Relaxed structures: I4/m Nb4N5(001) on Fm-3m GeTe(100)

2 cells of Nb4N5(001) on 5 of GeTe(100), with [1-10] along [01-3]; the film is strained by −3.2% and −3.2% in the plane and +1.7% along its normal. The learned potential PET-MAD placed the film on the substrate, for up to three pairs of terminations. DFT then relaxed up to 6 Å on each side of the interface, with the rest of the substrate held and the rest of the film rigid, and the same atoms of each slab alone.

The interface (40 Ge, 60 N, 48 Nb and 40 Te atoms), relaxed in r2SCAN+rVV10:
188
Lattice="4.2036 8.4071 0 -8.4071 4.2036 0 0 0 48" pbc="T T F"
Te -4.203 4.084 6.602
Te 0.001 4.084 6.602
Te -4.203 8.287 6.602
Te 0.001 8.288 6.602
Te -4.203 12.491 6.602
Ge -2.101 2.268 6.774
Ge -6.304 6.472 6.774
Ge -2.101 6.472 6.774
Ge 2.103 6.472 6.774
Ge -2.101 10.676 6.774
Ge -0.004 0.092 9.437
Ge -4.208 4.295 9.437
Ge -0.004 4.295 9.437
Ge -4.208 8.499 9.437
Ge -0.004 8.499 9.437
Te -2.101 2.001 9.556
Te -6.305 6.205 9.556
Te -2.101 6.205 9.556
Te 2.102 6.205 9.556
Te -2.101 10.408 9.556
Te 0 0 12.579
Ge -2.102 2.102 12.579
Te -4.204 4.204 12.579
Te 0 4.204 12.579
Ge -6.305 6.305 12.579
Ge -2.102 6.305 12.579
Ge 2.102 6.305 12.579
Te -4.204 8.407 12.579
Te 0 8.407 12.579
Ge -2.102 10.509 12.579
Ge 0 0 15.551
Te -2.102 2.102 15.551
Ge -4.204 4.204 15.551
Ge 0 4.204 15.551
Te -6.305 6.305 15.551
Te -2.102 6.305 15.551
Te 2.102 6.305 15.551
Ge -4.204 8.407 15.551
Ge 0 8.407 15.551
Te -2.102 10.509 15.551
Te 0 0 18.523
Ge -2.102 2.102 18.523
Te -4.204 4.204 18.523
Te 0 4.204 18.523
Ge -6.305 6.305 18.523
Ge -2.102 6.305 18.523
Ge 2.102 6.305 18.523
Te -4.204 8.407 18.523
Te 0 8.407 18.523
Ge -2.102 10.509 18.523
Ge 0 0 21.496
Te -2.102 2.102 21.496
Ge -4.204 4.204 21.496
Ge 0 4.204 21.496
Te -6.305 6.305 21.496
Te -2.102 6.305 21.496
Te 2.102 6.305 21.496
Ge -4.204 8.407 21.496
Ge 0 8.407 21.496
Te -2.102 10.509 21.496
Ge -2.094 2.006 24.428
Ge -2.096 6.18 24.422
Ge 2.106 6.176 24.408
Ge -2.109 10.392 24.422
Te 0 4.244 24.512
Te -4.206 8.453 24.539
Te 0.001 8.457 24.534
Te 0.003 0.049 24.591
Te -4.204 4.258 24.57
Ge -6.309 6.218 24.629
Ge -0.006 8.286 27.326
Te -2.098 2.179 27.419
Ge -4.178 4.016 27.425
Te -6.308 6.373 27.416
Te -2.096 6.421 27.411
Te 2.078 6.395 27.413
Te -2.068 10.581 27.413
Ge -4.215 12.364 27.422
Ge 0.024 3.985 27.474
Ge -4.245 8.187 27.453
N -2.109 4.341 30.204
N -4.199 10.64 30.188
N -4.252 2.243 30.331
N -0.008 2.192 30.328
N -6.259 4.317 30.331
N 2.057 4.357 30.335
N 0.048 6.44 30.328
N -4.192 6.49 30.334
N -2.117 8.496 30.333
N 2.121 8.59 30.335
Nb -2.22 2.21 30.413
Nb 0.016 4.227 30.424
Nb -8.28 4.385 30.43
Nb -4.221 4.47 30.424
Nb -1.985 6.463 30.41
Nb 2.062 6.561 30.413
Nb -4.331 8.532 30.426
Nb -2.06 10.515 30.409
N -0.054 0.1 32.506
Nb -4.154 2.16 32.517
N -2.046 2.272 32.509
Nb 0.076 2.281 32.523
N -4.17 4.287 32.504
Nb -6.349 4.417 32.522
N -0.036 4.396 32.507
Nb -4.281 6.396 32.527
N -2.16 6.411 32.509
N 2.132 6.387 32.507
Nb -0.052 6.515 32.532
Nb -6.261 8.468 32.529
N -0.004 8.543 32.548
Nb 2.019 8.496 32.524
N -4.152 8.578 32.505
Nb -2.03 8.596 32.524
N -2.132 10.703 32.508
N -6.306 6.443 32.553
Nb -2.161 2.31 34.64
Nb -8.351 4.266 34.633
Nb -0.074 4.285 34.641
Nb -4.136 4.398 34.643
Nb -2.043 6.378 34.643
Nb 2.167 6.503 34.639
Nb -4.259 8.61 34.643
Nb -2.171 10.587 34.641
N -4.257 2.234 34.719
N 0.007 2.186 34.72
N -6.255 4.348 34.722
N -2.105 4.343 34.667
N 2.048 4.335 34.724
N -4.212 6.496 34.722
N 0.051 6.453 34.725
N -2.092 8.49 34.721
N 2.095 8.598 34.723
N -4.206 10.644 34.666
N -0.051 0.131 36.841
N -2.053 2.254 36.842
N -4.194 4.293 36.84
N -0.014 4.392 36.84
N -6.303 6.444 36.849
N -2.152 6.436 36.841
N 2.112 6.394 36.84
N 0.002 8.546 36.849
N -4.154 8.56 36.842
N -2.116 10.697 36.84
Nb -4.152 2.176 36.861
Nb 0.066 2.297 36.855
Nb -6.361 4.404 36.866
Nb -4.268 6.391 36.86
Nb -0.056 6.506 36.866
Nb -6.253 8.481 36.861
Nb 2.037 8.493 36.86
Nb -2.036 8.602 36.855
Nb 0.019 0.063 39.014
N -4.234 2.174 39.042
N 0.064 2.211 39.042
Nb -2.125 2.314 39.018
N -2.101 4.342 38.979
Nb -0.074 4.323 39.014
N 2.072 4.276 39.042
N -6.278 4.412 39.045
Nb -4.131 4.364 39.013
Nb -2.083 6.368 39.014
N -4.273 6.473 39.043
N 0.027 6.514 39.045
Nb 2.175 6.466 39.013
N -2.038 8.517 39.042
Nb -4.227 8.62 39.018
N 2.033 8.575 39.043
N -4.202 10.647 38.979
Nb -2.176 10.628 39.014
Nb -4.122 2.265 41.035
Nb -0.025 2.323 41.035
Nb -6.39 4.315 41.04
Nb 2.184 4.367 41.035
Nb -4.181 6.361 41.037
Nb -0.085 6.417 41.04
Nb 2.125 8.463 41.037
Nb -2.127 8.629 41.035
N -0.037 0.178 41.225
N -2.063 2.202 41.226
N -4.246 4.304 41.226
N 0.038 4.378 41.225
N 2.059 6.406 41.226
N -2.139 6.483 41.225
N -4.165 8.507 41.226
N -2.064 10.683 41.225
N -6.306 6.444 41.468
N -0.001 8.546 41.468

The strained slab of I4/m Nb4N5(001) alone (60 N and 48 Nb atoms), relaxed in r2SCAN+rVV10:
108
Lattice="4.2036 8.4071 0 -8.4071 4.2036 0 0 0 25.6" pbc="T T F"
N -2.106 4.376 7.052
N -4.208 10.681 7.052
N -0.036 2.213 7.322
N -4.268 2.306 7.32
N -6.249 4.343 7.322
N 2.037 4.408 7.321
N 0.056 6.445 7.322
N -4.175 6.538 7.322
N -2.138 8.519 7.322
N 2.13 8.639 7.322
Nb -2.223 2.25 7.499
Nb 0.021 4.258 7.499
Nb -8.294 4.4 7.5
Nb -4.231 4.492 7.499
Nb -1.989 6.501 7.5
Nb 2.074 6.594 7.5
Nb -4.325 8.555 7.499
Nb -2.081 10.564 7.499
N -0.059 0.14 9.544
Nb -4.162 2.19 9.526
N -2.05 2.305 9.544
Nb 0.079 2.32 9.528
N -4.176 4.32 9.544
Nb 2.144 4.292 9.526
N -0.036 4.431 9.543
Nb -6.355 4.458 9.528
Nb -4.291 6.431 9.528
N -2.161 6.445 9.544
N 2.13 6.422 9.544
Nb -0.05 6.56 9.528
Nb 2.014 8.533 9.528
N -4.152 8.61 9.544
Nb -2.023 8.626 9.528
N -2.138 10.736 9.543
N -6.309 6.477 9.573
N -0.004 8.579 9.573
N 0.002 2.22 11.728
N -4.26 2.27 11.729
Nb -2.162 2.347 11.707
Nb -8.354 4.303 11.703
Nb -0.076 4.319 11.702
N -6.256 4.38 11.73
Nb -4.136 4.433 11.703
N -2.106 4.376 11.686
N 2.045 4.371 11.729
Nb -2.049 6.405 11.703
N -4.212 6.531 11.729
N 0.049 6.482 11.731
Nb 2.169 6.534 11.703
N -2.1 8.526 11.728
N 2.093 8.633 11.729
Nb -4.264 8.652 11.707
Nb -2.178 10.624 11.703
N -4.208 10.681 11.686
N -0.053 0.163 13.864
Nb -4.154 2.208 13.884
N -2.056 2.287 13.865
Nb 0.063 2.329 13.879
N -4.197 4.325 13.863
Nb 2.151 4.31 13.884
Nb -6.364 4.436 13.889
N -0.017 4.424 13.863
Nb -4.271 6.423 13.884
N 2.109 6.427 13.863
N -6.306 6.476 13.872
N -2.155 6.469 13.864
Nb -0.059 6.538 13.889
Nb 2.034 8.525 13.884
N -4.157 8.592 13.865
Nb -2.039 8.634 13.879
N -0.001 8.578 13.872
N -2.119 10.73 13.863
Nb 0.016 0.095 16.037
Nb -2.128 2.347 16.041
Nb -4.133 4.396 16.036
N -2.104 4.374 16.002
Nb -0.077 4.355 16.037
Nb -2.085 6.401 16.037
Nb 2.172 6.498 16.036
Nb -4.23 8.652 16.041
N -4.205 10.679 16.002
Nb -2.179 10.661 16.037
N -4.237 2.206 16.065
N 0.061 2.244 16.065
N 2.069 4.308 16.065
N -6.281 4.445 16.068
N -4.275 6.505 16.066
N 0.024 6.546 16.068
N -2.041 8.549 16.065
N 2.03 8.607 16.066
Nb -4.125 2.298 18.058
Nb -0.028 2.356 18.058
Nb -6.393 4.348 18.063
Nb 2.181 4.399 18.058
Nb -4.183 6.394 18.06
Nb -0.088 6.449 18.063
Nb 2.122 8.495 18.06
Nb -2.13 8.661 18.058
N -0.04 0.21 18.248
N -2.066 2.234 18.249
N -4.249 4.336 18.249
N 0.035 4.41 18.249
N 2.056 6.438 18.249
N -2.141 6.516 18.248
N -4.168 8.539 18.249
N -2.067 10.715 18.249
N -6.309 6.477 18.492
N -0.003 8.579 18.492
